Relaxed surfaces of NdFeGe2 (P21/m)

Miller indices refer to the conventional cell with roughly a = 4.3 Å, b = 4.1 Å, c = 8.3 Å, beta = 104.3°. A slab's termination, or an adsorbate's site, needn't be the most stable one. Unless it was free, the lattice is the bulk crystal's, which may come from another functional.

A (111) slab (8 Fe, 16 Ge and 8 Nd atoms), relaxed in LDA:
32
Lattice="5.9971 0 0 1.452 8.9809 0 0 0 24.7448" pbc="T T F"
Ge 6.112 6.44 7.852
Ge 2.088 3.092 8.327
Nd 3.469 0.261 8.407
Fe 1.752 7.837 8.447
Ge 3.611 6.566 8.518
Ge 0.482 1.125 8.67
Nd 5.015 3.83 8.71
Fe 1.769 5.256 9.037
Fe 5.411 6.598 10.208
Ge 5.181 1.777 10.846
Ge 3.488 5.291 10.826
Nd 2.134 7.934 10.982
Ge 0.851 5.115 11.169
Nd 2.197 2.476 11.339
Ge 5.133 8.657 11.302
Fe 4.956 3.867 11.806
Fe 2.493 5.114 12.938
Ge 2.317 0.324 13.443
Nd 5.252 6.505 13.406
Ge 6.598 3.866 13.575
Nd 5.315 1.046 13.763
Ge 3.961 3.69 13.919
Ge 2.268 7.204 13.899
Fe 2.038 2.383 14.537
Fe 5.68 3.725 15.708
Nd 2.434 5.151 16.035
Ge 6.967 7.856 16.075
Ge 3.838 2.415 16.226
Fe 5.697 1.143 16.298
Nd 3.98 8.72 16.338
Ge 5.362 5.888 16.418
Ge 1.337 2.541 16.893

A (001) slab (4 Fe, 8 Ge and 4 Nd atoms), relaxed in LDA:
16
Lattice="4.1566 0 0 0 4.323 0 0 0 29.6099" pbc="T T F"
Ge 3.117 4.306 7.884
Nd 1.039 2.133 8.544
Fe 3.117 3.888 10.071
Ge 1.039 0.202 10.891
Ge 3.117 1.795 10.894
Fe 1.039 2.422 11.728
Nd 3.117 4.237 13.186
Ge 1.039 2.109 14.005
Ge 3.117 2.214 15.605
Nd 1.039 0.086 16.424
Fe 3.117 1.901 17.882
Ge 1.039 2.528 18.716
Ge 3.117 4.121 18.719
Fe 1.039 0.435 19.539
Nd 3.117 2.19 21.066
Ge 1.039 0.017 21.726
